Relaxed structures from a DFT study of F on O's site next to a vacancy of Si in Si2N2O (Cmc21)

They can include metastable forms, forms that only their symmetry keeps from distorting, and reference structures, such as a clean host or a free molecule. Many lattices were held, and may come from another functional. Learned potentials proposed many of the starting structures, and made any amorphous part.

A supercell with the defect (1 F, 64 N, 31 O and 63 Si atoms, charge -2, net moment 1 μB), relaxed in HSE06:
159
Lattice="4.4423 8.2515 -9.7118 -4.4423 -8.2515 -9.7118 -13.327 -2.7505 0" pbc="T T T"
N -1.843 -0.818 -18.724
Si -1.573 -0.802 -17.117
Si -11.775 -3.571 -16.992
Si -10.423 -0.827 -16.99
Si -7.29 -0.817 -16.993
O -13.322 -3.86 -16.695
O -8.857 -1.151 -16.725
N -1.971 0.675 -16.273
N -11.354 -2.065 -16.247
N -6.375 -2.062 -16.239
N -2.463 -2.084 -16.249
N -6.948 0.698 -16.248
Si -10.46 -4.674 -14.573
Si -7.311 -4.671 -14.551
Si -11.769 -1.929 -14.584
Si -5.997 -1.92 -14.567
Si -2.848 -1.923 -14.6
Si -10.464 0.814 -14.567
Si -7.311 0.833 -14.574
Si -1.592 0.819 -14.625
O -0.011 1.141 -14.353
O -8.89 -4.34 -14.333
O -4.426 -1.611 -14.329
O -8.889 1.132 -14.324
N -10.828 -6.185 -13.815
N -11.39 -3.436 -13.821
N -6.389 -3.418 -13.811
N -2.482 -3.428 -13.81
N -10.837 -0.697 -13.819
N -6.919 -0.668 -13.815
N -1.956 -0.675 -13.818
N -6.406 2.082 -13.808
N -2.484 2.063 -13.808
Si -1.588 -0.82 -12.154
Si -10.449 -6.33 -12.138
Si -7.303 -6.296 -12.081
Si -11.767 -3.589 -12.15
Si -6.026 -3.57 -12.129
Si -2.87 -3.574 -12.143
Si -10.458 -0.845 -12.147
Si -7.304 -0.82 -12.144
Si -6.018 1.928 -12.141
Si -2.871 1.917 -12.148
Si -1.584 4.662 -12.138
Si 1.56 4.656 -12.137
O -8.886 -6.629 -11.885
O -13.342 -3.884 -11.909
O -4.442 -3.885 -11.908
O -8.878 -1.152 -11.924
O -4.447 1.589 -11.91
O -0.016 4.316 -11.913
N -15.265 -7.566 -11.381
N -11.361 -7.582 -11.383
N -10.878 -4.84 -11.388
N -6.978 -4.763 -11.393
N -11.377 -2.089 -11.387
N -2.489 -2.07 -11.38
N -6.365 -2.04 -11.389
N -10.843 0.651 -11.393
N -6.952 0.695 -11.385
N -1.965 0.675 -11.373
N -6.359 3.44 -11.382
N -2.508 3.422 -11.374
N 1.931 6.145 -11.395
Si -16.122 -10.158 -9.706
Si -14.853 -7.407 -9.715
Si -11.706 -7.407 -9.706
Si -7.37 -4.68 -9.687
Si -10.449 -4.643 -9.725
Si -11.762 -1.94 -9.715
Si -6.014 -1.922 -9.707
Si -2.862 -1.923 -9.708
Si -10.489 0.803 -9.713
Si -7.333 0.831 -9.712
Si -1.579 0.827 -9.706
Si -6.018 3.579 -9.706
Si -2.869 3.574 -9.699
Si -1.553 6.324 -9.709
Si 1.618 6.335 -9.689
O -8.935 -4.126 -9.59
O -13.283 -7.055 -9.487
O -4.433 -1.598 -9.467
O -8.908 1.128 -9.476
O -0.006 1.164 -9.489
O 0.005 6.614 -9.492
F -4.29 -6.985 -9.424
O -4.444 3.884 -9.45
N -15.171 -8.93 -8.964
N -11.368 -8.927 -8.955
N -10.768 -6.169 -8.955
N -7.165 -6.123 -8.978
N -11.446 -3.455 -8.959
N -6.405 -3.404 -8.959
N -2.47 -3.431 -8.955
N -10.815 -0.723 -8.962
N -6.928 -0.664 -8.954
N -6.413 2.077 -8.954
N 1.861 4.731 -8.982
N -6.929 4.831 -8.953
N -1.945 -0.678 -8.941
N -2.493 2.068 -8.94
N -1.957 4.82 -8.944
Si -7.328 -6.334 -7.377
Si -10.418 -6.321 -7.269
Si -11.771 -3.583 -7.281
Si -6.029 -3.603 -7.301
Si -2.87 -3.582 -7.286
Si -10.455 -0.837 -7.287
Si -7.303 -0.838 -7.284
Si -1.587 -0.823 -7.261
Si -6.026 1.926 -7.284
Si -2.872 1.926 -7.265
Si -1.567 4.674 -7.273
Si 1.573 4.679 -7.297
O -4.439 -3.896 -7.065
O -4.451 1.607 -7.054
O -13.343 -3.89 -7.011
O -8.879 -1.15 -7.039
O -0.003 4.346 -7.009
O -8.891 -6.644 -6.892
N -15.264 -7.573 -6.533
N -10.844 -4.813 -6.525
N -6.917 -4.831 -6.513
N -11.38 -2.076 -6.528
N -6.38 -2.075 -6.528
N -2.502 -2.077 -6.522
N -10.836 0.667 -6.533
N -6.935 0.676 -6.527
N -1.968 0.678 -6.5
N -6.391 3.433 -6.533
N -2.503 3.437 -6.518
Si -10.453 -4.667 -4.858
Si -7.305 -4.691 -4.871
Si -11.761 -1.922 -4.857
Si -6.013 -1.937 -4.857
Si -10.46 0.83 -4.866
Si -7.306 0.821 -4.855
Si -2.863 -1.935 -4.84
Si -1.588 0.819 -4.812
O -8.882 -4.362 -4.606
O -4.44 -1.614 -4.608
O -8.881 1.132 -4.618
O -0.004 1.151 -4.626
N -2.51 -3.457 -4.105
N -11.367 -3.421 -4.095
N -6.405 -3.433 -4.092
N -10.839 -0.676 -4.101
N -6.928 -0.685 -4.098
N -1.91 -0.719 -4.095
N -2.513 2.076 -4.086
Si -11.752 -3.587 -2.425
Si -1.546 -0.875 -2.38
Si -10.458 -0.822 -2.434
Si -7.303 -0.834 -2.424
O -13.296 -3.992 -2.203
O -8.883 -1.14 -2.197
N -1.838 0.707 -1.887
N -11.371 -2.072 -1.672
N -6.403 -2.085 -1.666
